Relaxed structures from a DFT study of In on Cu's site at the 1/2⟨110⟩ 60° dislocation in Cu (Fm-3m)

They can include metastable forms and reference structures, such as a clean host or a free molecule. Learned potentials proposed many of the starting structures, and made any amorphous part.

The defect in the dipole's cell (Cu629In), relaxed in PBEsol with the first 426 atoms held:
630
Lattice="38.3183 0 -0.6299 1.134 24.7042 0.6525 0 0 7.559" pbc="T T T"
Cu 18.339 0.992 -0.262
Cu 37.302 9.267 -0.253
Cu 22.832 0.849 -0.23
Cu 27.319 0.823 -0.156
Cu 19.851 2.97 -0.183
Cu 34.447 11.239 -0.177
Cu 31.819 0.883 -0.057
Cu 24.316 2.868 -0.147
Cu 28.772 2.868 -0.083
Cu 25.798 4.902 -0.086
Cu 21.376 4.965 -0.121
Cu 16.905 5.121 -0.135
Cu 22.924 6.986 -0.073
Cu 27.272 6.958 -0.053
Cu 31.613 7.018 -0.056
Cu 18.603 7.118 -0.092
Cu 35.933 7.139 -0.117
Cu 33.022 9.123 -0.106
Cu 30.176 11.139 -0.064
Cu 31.607 13.244 -0.091
Cu 33.232 2.956 -0.027
Cu 37.722 3.107 0.033
Cu 30.205 4.933 -0.049
Cu 34.618 5.036 -0.019
Cu 24.434 9.028 -0.037
Cu 28.729 9.04 -0.048
Cu 20.152 9.137 -0.045
Cu 25.911 11.092 -0.016
Cu 21.645 11.161 -0.004
Cu 23.115 13.19 0.03
Cu 27.36 13.18 -0.005
Cu 28.777 15.287 0.007
Cu 30.151 17.4 0.036
Cu 24.568 15.238 0.063
Cu 20.353 15.375 0.083
Cu 25.974 17.339 0.115
Cu 21.868 17.389 0.132
Cu 24.024 19.441 0.17
Cu 28.649 19.459 0.201
Cu 1.882 7.311 0.271
Cu 25.514 21.459 0.269
Cu 22.476 23.546 0.329
Cu 30.078 21.494 0.379
Cu 26.986 23.493 0.387
Cu 31.522 23.528 0.525
Cu 0.779 5.183 0.729
Cu 3.948 3.23 0.837
Cu 20.588 0.906 1.011
Cu 16.083 1.089 0.986
Cu 11.574 1.232 0.953
Cu 8.514 3.272 1.002
Cu 5.376 5.264 1.049
Cu 25.073 0.823 1.06
Cu 22.087 2.905 1.091
Cu 26.544 2.857 1.143
Cu 17.604 3.058 1.067
Cu 13.071 3.241 1.051
Cu 19.151 5.034 1.129
Cu 14.624 5.216 1.125
Cu 9.965 5.306 1.124
Cu 38.073 7.225 1.056
Cu 35.164 9.186 1.094
Cu 33.741 13.292 1.095
Cu 29.57 0.842 1.157
Cu 34.068 0.947 1.237
Cu 31.001 2.902 1.207
Cu 23.59 4.921 1.154
Cu 28.002 4.907 1.194
Cu 32.408 4.977 1.225
Cu 20.756 7.04 1.176
Cu 25.098 6.959 1.198
Cu 29.444 6.98 1.209
Cu 33.777 7.071 1.185
Cu 16.478 7.215 1.163
Cu 8.213 7.37 1.197
Cu 12.332 7.409 1.169
Cu 26.582 9.021 1.222
Cu 22.288 9.067 1.22
Cu 30.876 9.075 1.191
Cu 18.027 9.23 1.212
Cu 13.807 9.441 1.219
Cu 28.043 11.108 1.226
Cu 32.311 11.181 1.15
Cu 29.481 13.21 1.22
Cu 30.89 15.311 1.211
Cu 32.265 17.403 1.168
Cu 35.471 3.026 1.258
Cu 36.843 5.107 1.274
Cu 23.778 11.107 1.253
Cu 19.519 11.247 1.256
Cu 15.279 11.455 1.26
Cu 25.239 13.164 1.277
Cu 20.992 13.262 1.296
Cu 16.753 13.47 1.3
Cu 22.46 15.28 1.336
Cu 26.672 15.254 1.301
Cu 18.243 15.485 1.344
Cu 4.005 7.338 1.35
Cu 23.921 17.324 1.386
Cu 28.05 17.378 1.352
Cu 19.789 17.499 1.393
Cu 15.524 17.684 1.382
Cu 26.353 19.438 1.435
Cu 21.692 19.502 1.432
Cu 17.148 19.687 1.429
Cu 30.935 19.482 1.532
Cu 23.237 21.484 1.509
Cu 18.7 21.659 1.49
Cu 14.21 21.822 1.469
Cu 15.713 23.815 1.548
Cu 27.796 21.473 1.567
Cu 24.729 23.501 1.611
Cu 20.22 23.628 1.573
Cu 32.362 21.517 1.75
Cu 29.252 23.505 1.707
Cu 33.785 23.576 1.852
Cu 1.669 3.186 1.986
Cu 13.827 1.177 2.232
Cu 6.231 3.251 2.2
Cu 3.078 5.236 2.17
Cu 22.832 0.849 2.29
Cu 18.339 0.992 2.257
Cu 19.851 2.97 2.336
Cu 15.343 3.156 2.32
Cu 10.794 3.279 2.294
Cu 37.302 9.267 2.267
Cu 34.447 11.239 2.343
Cu 27.319 0.823 2.363
Cu 24.316 2.868 2.373
Cu 28.772 2.868 2.437
Cu 25.798 4.902 2.434
Cu 21.376 4.965 2.399
Cu 16.905 5.121 2.384
Cu 7.662 5.286 2.365
Cu 12.299 5.29 2.387
Cu 22.924 6.986 2.447
Cu 18.603 7.118 2.427
Cu 35.933 7.139 2.403
Cu 14.389 7.326 2.424
Cu 10.282 7.41 2.438
Cu 33.022 9.123 2.414
Cu 31.607 13.244 2.429
Cu 33.018 15.344 2.383
Cu 31.819 0.883 2.463
Cu 33.232 2.956 2.492
Cu 30.205 4.933 2.47
Cu 34.618 5.036 2.501
Cu 27.272 6.958 2.466
Cu 31.613 7.018 2.463
Cu 6.117 7.343 2.503
Cu 24.434 9.028 2.483
Cu 28.729 9.04 2.472
Cu 20.152 9.137 2.475
Cu 15.915 9.339 2.473
Cu 11.7 9.499 2.49
Cu 25.911 11.092 2.504
Cu 30.176 11.139 2.456
Cu 21.645 11.161 2.515
Cu 17.398 11.351 2.517
Cu 13.156 11.537 2.525
Cu 23.115 13.19 2.549
Cu 27.36 13.18 2.514
Cu 28.777 15.287 2.526
Cu 37.722 3.107 2.552
Cu 18.872 13.364 2.558
Cu 14.627 13.561 2.56
Cu 24.568 15.238 2.583
Cu 20.353 15.375 2.603
Cu 16.121 15.583 2.602
Cu 25.974 17.339 2.635
Cu 30.151 17.4 2.555
Cu 21.868 17.389 2.652
Cu 17.672 17.601 2.65
Cu 24.025 19.441 2.689
Cu 28.649 19.459 2.72
Cu 19.401 19.596 2.692
Cu 14.919 19.76 2.68
Cu 16.449 21.751 2.742
Cu 1.882 7.311 2.79
Cu 25.514 21.459 2.788
Cu 20.964 21.561 2.758
Cu 22.476 23.546 2.849
Cu 17.964 23.725 2.821
Cu 13.468 23.881 2.791
Cu 30.078 21.494 2.898
Cu 26.986 23.493 2.907
Cu 31.522 23.528 3.045
Cu 0.779 5.183 3.249
Cu 3.948 3.23 3.357
Cu 20.588 0.906 3.531
Cu 16.083 1.089 3.505
Cu 11.574 1.232 3.472
Cu 8.514 3.272 3.521
Cu 25.073 0.823 3.579
Cu 22.087 2.905 3.61
Cu 17.604 3.058 3.587
Cu 13.071 3.241 3.571
Cu 19.151 5.034 3.649
Cu 14.624 5.216 3.644
Cu 5.376 5.264 3.569
Cu 9.965 5.306 3.644
Cu 38.073 7.225 3.576
Cu 35.164 9.186 3.614
Cu 33.741 13.292 3.615
Cu 29.57 0.842 3.676
Cu 26.544 2.857 3.662
Cu 31.001 2.902 3.727
Cu 23.59 4.921 3.674
Cu 28.002 4.907 3.713
Cu 32.408 4.977 3.744
Cu 20.756 7.04 3.696
Cu 25.098 6.959 3.718
Cu 29.444 6.98 3.729
Cu 33.777 7.071 3.705
Cu 16.478 7.215 3.683
Cu 8.213 7.37 3.717
Cu 12.332 7.409 3.689
Cu 26.582 9.021 3.741
Cu 22.288 9.067 3.739
Cu 30.876 9.075 3.711
Cu 18.027 9.23 3.732
Cu 13.807 9.441 3.739
Cu 28.043 11.108 3.746
Cu 32.311 11.181 3.669
Cu 29.481 13.21 3.74
Cu 30.89 15.311 3.731
Cu 32.265 17.403 3.688
Cu 34.068 0.947 3.757
Cu 35.471 3.026 3.777
Cu 36.843 5.107 3.793
Cu 23.778 11.107 3.772
Cu 19.519 11.247 3.776
Cu 15.279 11.455 3.779
Cu 25.239 13.164 3.796
Cu 20.992 13.262 3.816
Cu 16.753 13.47 3.819
Cu 26.672 15.254 3.821
Cu 4.005 7.338 3.87
Cu 22.46 15.28 3.855
Cu 18.243 15.485 3.864
Cu 23.921 17.324 3.905
Cu 28.05 17.378 3.872
Cu 19.789 17.499 3.913
Cu 15.524 17.684 3.902
Cu 17.148 19.687 3.948
Cu 26.353 19.438 3.955
Cu 21.692 19.502 3.951
Cu 23.237 21.484 4.028
Cu 18.7 21.659 4.01
Cu 14.21 21.822 3.989
Cu 30.935 19.482 4.052
Cu 27.796 21.473 4.087
Cu 24.729 23.501 4.13
Cu 20.22 23.628 4.093
Cu 15.713 23.815 4.068
Cu 29.252 23.505 4.226
Cu 32.362 21.517 4.27
Cu 33.785 23.576 4.372
Cu 1.669 3.186 4.505
Cu 6.231 3.251 4.719
Cu 3.078 5.236 4.69
Cu 22.832 0.849 4.81
Cu 18.339 0.992 4.777
Cu 13.827 1.177 4.751
Cu 15.343 3.156 4.84
Cu 10.794 3.279 4.814
Cu 37.302 9.267 4.786
Cu 27.319 0.823 4.883
Cu 24.316 2.868 4.892
Cu 19.851 2.97 4.856
Cu 21.376 4.965 4.919
Cu 16.905 5.121 4.904
Cu 7.662 5.286 4.885
Cu 12.299 5.29 4.907
Cu 18.603 7.118 4.947
Cu 35.933 7.139 4.922
Cu 14.389 7.326 4.943
Cu 33.022 9.123 4.934
Cu 34.447 11.239 4.862
Cu 31.607 13.244 4.948
Cu 33.018 15.344 4.902
Cu 31.819 0.883 4.982
Cu 28.772 2.868 4.956
Cu 33.232 2.956 5.012
Cu 25.798 4.902 4.953
Cu 30.205 4.933 4.99
Cu 34.618 5.036 5.02
Cu 22.924 6.986 4.966
Cu 27.272 6.958 4.986
Cu 31.613 7.018 4.983
Cu 6.117 7.343 5.022
Cu 10.282 7.41 4.958
Cu 24.434 9.028 5.003
Cu 28.729 9.04 4.992
Cu 20.152 9.137 4.994
Cu 15.915 9.339 4.992
Cu 11.7 9.499 5.01
Cu 25.911 11.092 5.023
Cu 30.176 11.139 4.975
Cu 21.645 11.161 5.035
Cu 17.398 11.351 5.037
Cu 13.156 11.537 5.045
Cu 27.36 13.18 5.034
Cu 28.777 15.287 5.046
Cu 37.722 3.107 5.072
Cu 23.115 13.19 5.069
Cu 18.872 13.364 5.078
Cu 14.627 13.561 5.08
Cu 24.568 15.238 5.102
Cu 20.353 15.375 5.122
Cu 16.121 15.583 5.122
Cu 30.151 17.4 5.075
Cu 25.974 17.339 5.155
Cu 21.868 17.389 5.172
Cu 17.672 17.601 5.17
Cu 24.024 19.441 5.209
Cu 28.649 19.459 5.24
Cu 19.401 19.596 5.211
Cu 14.919 19.76 5.199
Cu 1.882 7.311 5.31
Cu 25.514 21.459 5.308
Cu 20.964 21.561 5.278
Cu 16.449 21.751 5.262
Cu 17.964 23.725 5.341
Cu 13.468 23.881 5.311
Cu 30.078 21.494 5.418
Cu 22.476 23.546 5.368
Cu 26.986 23.493 5.427
Cu 31.522 23.528 5.564
Cu 0.779 5.183 5.768
Cu 3.948 3.23 5.877
Cu 16.083 1.089 6.025
Cu 11.574 1.232 5.992
Cu 8.514 3.272 6.041
Cu 25.073 0.823 6.099
Cu 20.588 0.906 6.05
Cu 22.087 2.905 6.13
Cu 17.604 3.058 6.107
Cu 13.071 3.241 6.09
Cu 5.376 5.264 6.088
Cu 38.073 7.225 6.096
Cu 35.164 9.186 6.133
Cu 33.741 13.292 6.134
Cu 29.57 0.842 6.196
Cu 26.544 2.857 6.182
Cu 31.001 2.902 6.247
Cu 23.59 4.921 6.194
Cu 28.002 4.907 6.233
Cu 19.151 5.034 6.168
Cu 14.624 5.216 6.164
Cu 9.965 5.306 6.164
Cu 20.756 7.04 6.215
Cu 25.098 6.959 6.237
Cu 29.444 6.98 6.249
Cu 33.777 7.071 6.224
Cu 16.478 7.215 6.202
Cu 8.213 7.37 6.236
Cu 12.332 7.409 6.209
Cu 30.876 9.075 6.231
Cu 32.311 11.181 6.189
Cu 32.265 17.403 6.207
Cu 34.068 0.947 6.277
Cu 35.471 3.026 6.297
Cu 32.408 4.977 6.264
Cu 36.843 5.107 6.313
Cu 26.582 9.021 6.261
Cu 22.288 9.067 6.259
Cu 18.027 9.23 6.251
Cu 13.807 9.441 6.258
Cu 23.778 11.107 6.292
Cu 28.043 11.108 6.265
Cu 19.519 11.247 6.296
Cu 15.279 11.455 6.299
Cu 25.239 13.164 6.316
Cu 29.481 13.21 6.259
Cu 20.992 13.262 6.335
Cu 16.753 13.47 6.339
Cu 26.672 15.254 6.34
Cu 30.89 15.311 6.251
Cu 4.005 7.338 6.389
Cu 22.46 15.28 6.375
Cu 18.243 15.485 6.384
Cu 23.921 17.324 6.425
Cu 28.05 17.378 6.392
Cu 19.789 17.499 6.433
Cu 15.524 17.684 6.422
Cu 26.353 19.438 6.475
Cu 21.692 19.502 6.471
Cu 17.148 19.687 6.468
Cu 23.237 21.484 6.548
Cu 18.7 21.659 6.53
Cu 14.21 21.822 6.509
Cu 30.935 19.482 6.572
Cu 27.796 21.473 6.606
Cu 24.729 23.501 6.65
Cu 20.22 23.628 6.614
Cu 15.713 23.815 6.588
Cu 29.252 23.505 6.746
Cu 32.362 21.517 6.789
Cu 33.785 23.576 6.892
Cu 1.669 3.186 7.025
Cu 6.231 3.251 7.239
Cu 3.078 5.236 7.209
Cu 13.827 1.177 7.271
Cu 10.794 3.279 7.334
Cu 15.343 3.156 7.359
Cu 7.662 5.286 7.405
Cu 12.299 5.29 7.426
Cu 33.018 15.344 7.422
Cu 6.117 7.343 7.542
Cu 14.389 7.326 7.463
Cu 10.282 7.41 7.478
Cu 15.915 9.339 7.512
Cu 11.7 9.499 7.53
Cu 17.398 11.351 7.556
Cu 13.156 11.537 7.565
Cu 18.872 13.364 7.599
Cu 14.627 13.561 7.599
Cu 16.121 15.583 7.641
Cu 17.672 17.601 7.689
Cu 19.401 19.596 7.732
Cu 14.919 19.76 7.72
Cu 20.964 21.561 7.798
Cu 16.449 21.751 7.781
Cu 13.468 23.881 7.83
Cu 17.964 23.725 7.86
Cu 36.318 1.03 0.007
Cu 33.234 19.515 0.436
Cu 34.634 21.573 0.59
Cu 36.04 23.652 0.636
Cu 2.517 1.185 0.718
Cu 37.758 19.654 0.664
Cu 39.137 21.742 0.675
Cu 36.502 17.537 0.843
Cu 7.056 1.242 0.867
Cu 38.003 13.442 0.909
Cu 36.58 11.312 0.998
Cu 35.149 15.405 1.005
Cu 9.597 9.491 1.249
Cu 5.381 9.425 1.328
Cu 6.796 11.518 1.325
Cu 11.034 11.573 1.276
Cu 8.235 13.63 1.324
Cu 12.498 13.623 1.303
Cu 5.43 15.592 1.322
Cu 9.705 15.718 1.334
Cu 13.99 15.657 1.338
Cu 2.423 17.687 1.327
Cu 6.926 17.768 1.308
Cu 3.846 19.846 1.296
Cu 2.225 23.826 1.326
Cu 2.532 11.452 1.442
Cu 3.965 13.542 1.39
Cu 1.09 15.563 1.446
Cu 11.206 17.779 1.36
Cu 8.317 19.848 1.363
Cu 12.711 19.813 1.406
Cu 5.295 21.873 1.353
Cu 9.764 21.889 1.421
Cu 6.735 23.915 1.412
Cu 1.118 9.349 1.524
Cu 11.231 23.917 1.505
Cu 0.256 1.116 1.929
Cu 35.519 19.577 1.856
Cu 36.893 21.656 1.904
Cu 38.294 23.739 1.926
Cu 38.633 17.617 2.03
Cu 4.786 1.224 2.052
Cu 9.321 1.252 2.181
Cu 38.712 11.39 2.163
Cu 37.277 15.489 2.159
Cu 34.383 17.446 2.241
Cu 35.873 13.36 2.263
Cu 36.318 1.03 2.526
Cu 7.494 9.452 2.539
Cu 4.666 11.485 2.633
Cu 8.914 11.561 2.555
Cu 6.105 13.572 2.609
Cu 10.365 13.646 2.569
Cu 7.559 15.699 2.599
Cu 11.85 15.704 2.593
In 4.677 17.736 2.605
Cu 13.367 17.743 2.631
Cu 9.048 17.789 2.609
Cu 1.658 19.729 2.579
Cu 10.512 19.843 2.647
Cu 6.143 19.889 2.609
Cu 3.053 21.83 2.588
Cu 7.548 21.904 2.648
Cu 4.481 23.885 2.624
Cu 3.255 9.399 2.669
Cu 1.815 13.495 2.718
Cu 3.216 15.559 2.655
Cu 11.987 21.87 2.71
Cu 8.992 23.93 2.725
Cu 33.235 19.515 2.956
Cu 34.634 21.573 3.109
Cu 2.517 1.185 3.239
Cu 37.759 19.654 3.182
Cu 39.137 21.742 3.193
Cu 36.04 23.652 3.155
Cu 7.057 1.242 3.387
Cu 38.005 13.441 3.43
Cu 36.503 17.537 3.363
Cu 36.581 11.312 3.518
Cu 35.15 15.405 3.525
Cu 5.381 9.425 3.848
Cu 9.597 9.491 3.768
Cu 6.795 11.518 3.845
Cu 11.034 11.573 3.795
Cu 8.235 13.63 3.842
Cu 12.498 13.622 3.821
Cu 2.226 23.826 3.846
Cu 3.963 13.54 3.918
Cu 5.425 15.594 3.908
Cu 9.705 15.718 3.851
Cu 13.991 15.657 3.857
Cu 2.43 17.684 3.918
Cu 6.925 17.768 3.901
Cu 11.206 17.779 3.879
Cu 3.848 19.849 3.887
Cu 8.315 19.848 3.891
Cu 12.711 19.813 3.926
Cu 5.298 21.873 3.879
Cu 9.763 21.89 3.943
Cu 6.737 23.915 3.934
Cu 1.118 9.348 4.045
Cu 2.531 11.451 3.964
Cu 1.092 15.562 3.971
Cu 11.23 23.917 4.026
Cu 0.255 1.117 4.449
Cu 35.518 19.576 4.375
Cu 36.891 21.657 4.422
Cu 38.293 23.741 4.445
Cu 4.785 1.221 4.573
Cu 38.63 17.622 4.556
Cu 9.318 1.248 4.7
Cu 38.716 11.395 4.683
Cu 37.281 15.492 4.68
Cu 35.875 13.361 4.783
Cu 34.381 17.446 4.76
Cu 36.318 1.03 5.046
Cu 7.494 9.451 5.058
Cu 8.915 11.559 5.073
Cu 6.111 13.571 5.136
Cu 10.367 13.645 5.086
Cu 7.571 15.688 5.124
Cu 11.851 15.704 5.111
Cu 9.051 17.783 5.138
Cu 1.646 19.737 5.104
Cu 6.086 19.816 5.13
Cu 3.046 21.831 5.116
Cu 4.479 23.881 5.145
Cu 3.255 9.402 5.19
Cu 4.667 11.489 5.155
Cu 1.827 13.516 5.238
Cu 3.252 15.626 5.175
Cu 4.671 17.728 5.182
Cu 13.369 17.743 5.15
Cu 10.507 19.84 5.169
Cu 7.524 21.876 5.168
Cu 11.983 21.868 5.231
Cu 8.982 23.919 5.245
Cu 33.234 19.515 5.475
Cu 34.635 21.573 5.629
Cu 37.751 19.658 5.702
Cu 39.129 21.746 5.714
Cu 36.041 23.652 5.675
Cu 2.516 1.185 5.758
Cu 7.053 1.238 5.906
Cu 38.01 13.447 5.949
Cu 36.497 17.538 5.881
Cu 36.582 11.313 6.037
Cu 35.148 15.406 6.044
Cu 9.597 9.491 6.288
Cu 11.033 11.573 6.315
Cu 12.497 13.623 6.342
Cu 5.382 9.425 6.368
Cu 6.798 11.513 6.364
Cu 3.968 13.563 6.434
Cu 8.242 13.623 6.362
Cu 5.418 15.649 6.395
Cu 9.714 15.712 6.371
Cu 13.99 15.658 6.377
Cu 2.476 17.692 6.402
Cu 6.867 17.756 6.384
Cu 11.211 17.777 6.399
Cu 3.861 19.793 6.371
Cu 8.294 19.833 6.407
Cu 12.711 19.813 6.445
Cu 5.288 21.851 6.396
Cu 2.222 23.829 6.365
Cu 2.533 11.461 6.483
Cu 1.105 15.574 6.488
Cu 9.751 21.881 6.462
Cu 6.73 23.903 6.453
Cu 11.225 23.914 6.545
Cu 1.119 9.351 6.564
Cu 35.517 19.577 6.896
Cu 36.891 21.657 6.944
Cu 0.255 1.117 6.969
Cu 38.293 23.74 6.967
Cu 4.784 1.221 7.091
Cu 38.625 17.622 7.06
Cu 9.318 1.248 7.22
Cu 38.716 11.396 7.202
Cu 37.278 15.491 7.196
Cu 35.874 13.361 7.301
Cu 34.382 17.446 7.281
Cu 7.494 9.451 7.579
Cu 8.914 11.559 7.595
Cu 6.112 13.57 7.64
Cu 10.367 13.645 7.61
Cu 7.572 15.688 7.631
Cu 11.851 15.704 7.633
Cu 4.671 17.73 7.589
Cu 9.052 17.782 7.64
Cu 1.645 19.735 7.611
Cu 6.086 19.817 7.647
Cu 3.045 21.829 7.619
Cu 3.255 9.402 7.707
Cu 4.668 11.49 7.67
Cu 3.253 15.627 7.691
Cu 13.369 17.743 7.671
Cu 10.508 19.839 7.685
Cu 7.523 21.876 7.688
Cu 11.984 21.868 7.749
Cu 4.478 23.881 7.661
Cu 1.827 13.518 7.757
Cu 8.981 23.919 7.764

The defect in the perfect supercell (Cu242In), relaxed in PBEsol with the first 39 atoms held:
243
Lattice="19.6389 0 1.2598 10.9105 18.5157 1.2598 0 0 7.559" pbc="T T T"
Cu 6.546 6.172 1.26
Cu 8.001 8.229 1.26
Cu 7.274 4.115 2.52
Cu 8.728 6.172 2.52
Cu 5.819 8.229 2.52
Cu 10.183 8.229 2.52
Cu 23.276 8.229 2.52
Cu 16.002 10.287 2.52
Cu 20.366 10.287 2.52
Cu 17.457 12.344 2.52
Cu 18.912 14.401 2.52
Cu 6.546 6.172 3.78
Cu 8.001 8.229 3.78
Cu 18.184 10.287 3.78
Cu 19.639 12.344 3.78
Cu 7.274 4.115 5.039
Cu 8.728 6.172 5.039
Cu 5.819 8.229 5.039
Cu 10.183 8.229 5.039
Cu 23.276 8.229 5.039
Cu 16.002 10.287 5.039
Cu 20.366 10.287 5.039
Cu 17.457 12.344 5.039
Cu 18.912 14.401 5.039
Cu 6.546 6.172 6.299
Cu 8.001 8.229 6.299
Cu 18.184 10.287 6.299
Cu 19.639 12.344 6.299
Cu 7.274 4.115 7.559
Cu 8.728 6.172 7.559
Cu 5.819 8.229 7.559
Cu 10.183 8.229 7.559
Cu 23.276 8.229 7.559
Cu 16.002 10.287 7.559
Cu 20.366 10.287 7.559
Cu 17.457 12.344 7.559
Cu 18.912 14.401 7.559
Cu 18.184 10.287 8.819
Cu 19.639 12.344 8.819
Cu 6.553 0 1.259
Cu 10.894 -0.001 1.26
Cu 15.193 0.002 1.295
Cu 3.65 2.06 1.262
Cu 8.002 2.059 1.26
Cu 12.355 2.06 1.258
Cu 16.699 2.134 1.293
Cu 5.095 4.116 1.261
Cu 9.454 4.117 1.259
Cu 13.814 4.123 1.258
Cu 10.908 6.173 1.259
Cu 15.27 6.189 1.259
Cu 12.365 8.228 1.259
Cu 9.456 10.279 1.26
Cu 13.82 10.287 1.259
Cu 10.915 12.327 1.26
Cu 12.371 14.392 1.259
Cu 10.993 18.513 1.294
Cu 4.386 -0.001 2.519
Cu 8.722 0 2.519
Cu 13.056 0.003 2.527
Cu 1.46 2.053 2.519
Cu 5.827 2.059 2.52
Cu 10.177 2.059 2.518
Cu 14.522 2.076 2.525
Cu 18.913 2.059 2.52
Cu 2.909 4.113 2.519
Cu 11.633 4.118 2.517
Cu 15.987 4.149 2.526
Cu 20.367 4.114 2.519
Cu 4.364 6.172 2.52
Cu 13.089 6.178 2.518
Cu 17.455 6.186 2.521
Cu 21.822 6.172 2.519
Cu 14.544 8.238 2.518
Cu 18.912 8.233 2.521
Cu 7.272 10.283 2.521
Cu 11.641 10.278 2.519
Cu 24.728 10.283 2.52
Cu 8.73 12.33 2.522
Cu 13.096 12.338 2.518
Cu 21.819 12.341 2.52
Cu 26.182 12.333 2.521
Cu 10.198 14.367 2.528
Cu 14.553 14.398 2.518
Cu 23.267 14.395 2.521
Cu 27.639 14.374 2.524
Cu 11.664 16.44 2.526
Cu 24.706 16.448 2.523
Cu 16.009 16.457 2.518
Cu 20.359 16.456 2.52
Cu 13.129 18.512 2.527
Cu 17.457 -0.001 2.576
Cu 29.124 16.381 2.555
Cu 6.553 0 3.78
Cu 10.889 0.001 3.779
Cu 15.248 0.011 3.779
Cu 3.65 2.06 3.777
Cu 8.003 2.058 3.779
Cu 12.347 2.066 3.779
Cu 16.711 2.079 3.778
Cu 5.094 4.117 3.779
Cu 9.455 4.115 3.779
Cu 13.807 4.13 3.779
Cu 18.179 4.119 3.778
Cu 10.909 6.172 3.779
Cu 15.267 6.194 3.779
Cu 19.638 6.171 3.779
Cu 12.365 8.228 3.779
Cu 16.728 8.237 3.779
Cu 21.094 8.228 3.779
Cu 9.457 10.278 3.78
Cu 13.82 10.288 3.779
Cu 22.548 10.286 3.78
Cu 10.918 12.322 3.78
Cu 15.276 12.344 3.78
Cu 24.002 12.343 3.78
Cu 12.379 14.386 3.78
Cu 16.731 14.4 3.78
Cu 21.091 14.399 3.78
Cu 25.458 14.401 3.78
Cu 13.838 16.45 3.779
Cu 18.183 16.457 3.779
Cu 22.536 16.456 3.781
Cu 26.911 16.456 3.782
Cu 10.937 18.504 3.779
Cu 4.381 0.001 5.039
Cu 8.722 0 5.04
Cu 13.056 0.003 5.031
Cu 17.457 0 4.982
Cu 1.479 2.067 5.035
Cu 5.827 2.059 5.039
Cu 10.177 2.059 5.04
Cu 14.522 2.076 5.032
Cu 18.913 2.06 5.036
Cu 2.918 4.12 5.038
Cu 11.633 4.118 5.041
Cu 15.987 4.149 5.03
Cu 20.366 4.115 5.039
Cu 4.367 6.174 5.039
Cu 13.089 6.178 5.041
Cu 17.456 6.185 5.037
Cu 21.821 6.172 5.039
Cu 14.544 8.238 5.04
Cu 18.912 8.233 5.038
Cu 7.272 10.282 5.038
Cu 11.641 10.278 5.04
Cu 24.73 10.287 5.039
Cu 8.73 12.33 5.038
Cu 13.096 12.338 5.041
Cu 21.822 12.344 5.039
Cu 26.186 12.344 5.04
Cu 10.198 14.367 5.032
Cu 14.553 14.398 5.041
Cu 23.276 14.402 5.039
Cu 27.645 14.396 5.04
Cu 11.663 16.44 5.033
Cu 29.114 16.436 5.04
Cu 16.009 16.457 5.04
Cu 20.358 16.457 5.039
Cu 24.725 16.463 5.04
Cu 13.129 18.512 5.031
Cu 2.216 0.003 6.298
Cu 6.551 0 6.299
Cu 10.894 -0.001 6.299
Cu 15.193 0.003 6.265
Cu 3.653 2.063 6.299
Cu 8.002 2.059 6.3
Cu 12.355 2.06 6.3
Cu 16.7 2.134 6.263
Cu 5.097 4.118 6.299
Cu 9.454 4.116 6.299
Cu 13.814 4.123 6.3
Cu 18.185 4.141 6.295
Cu 10.908 6.173 6.299
Cu 15.27 6.189 6.299
Cu 19.642 6.183 6.298
Cu 12.364 8.228 6.3
Cu 16.729 8.237 6.298
Cu 21.095 8.233 6.299
Cu 9.456 10.279 6.299
Cu 13.82 10.288 6.3
Cu 22.548 10.287 6.299
Cu 10.915 12.327 6.3
Cu 15.277 12.343 6.3
Cu 24.003 12.344 6.299
Cu 12.371 14.392 6.301
Cu 16.732 14.399 6.299
Cu 21.091 14.399 6.298
Cu 25.458 14.401 6.3
Cu 13.831 16.456 6.3
Cu 18.183 16.457 6.299
Cu 22.535 16.456 6.297
Cu 26.911 16.457 6.298
Cu 10.992 18.513 6.264
Cu 29.124 16.382 7.525
Cu 4.381 0.001 7.559
Cu 8.724 0 7.559
In 17.457 0 7.559
Cu 1.479 2.067 7.562
Cu 5.826 2.06 7.56
Cu 10.178 2.059 7.559
Cu 14.534 2.066 7.558
Cu 18.962 2.129 7.558
Cu 2.919 4.12 7.56
Cu 11.634 4.117 7.558
Cu 15.994 4.147 7.558
Cu 20.385 4.14 7.558
Cu 4.367 6.174 7.56
Cu 13.09 6.176 7.558
Cu 17.457 6.189 7.559
Cu 21.827 6.18 7.559
Cu 14.545 8.236 7.559
Cu 18.913 8.236 7.559
Cu 7.272 10.28 7.559
Cu 11.64 10.28 7.559
Cu 24.728 10.283 7.559
Cu 8.728 12.326 7.559
Cu 13.095 12.34 7.559
Cu 21.818 12.341 7.559
Cu 26.182 12.333 7.558
Cu 10.191 14.369 7.559
Cu 14.551 14.399 7.559
Cu 23.267 14.396 7.558
Cu 27.639 14.374 7.556
Cu 11.651 16.449 7.559
Cu 24.706 16.449 7.556
Cu 16.007 16.457 7.559
Cu 20.359 16.456 7.558
Cu 18.186 4.141 8.821
Cu 19.642 6.183 8.82
Cu 16.729 8.237 8.819
Cu 21.095 8.232 8.819
Cu 22.546 10.284 8.819
Cu 15.277 12.342 8.819
Cu 23.996 12.334 8.819
Cu 16.732 14.4 8.819
Cu 21.089 14.398 8.819
Cu 25.439 14.375 8.819
Cu 26.862 16.386 8.82
Cu 13.831 16.456 8.818
Cu 18.183 16.457 8.818
Cu 22.532 16.453 8.819
Cu 23.97 18.512 8.819
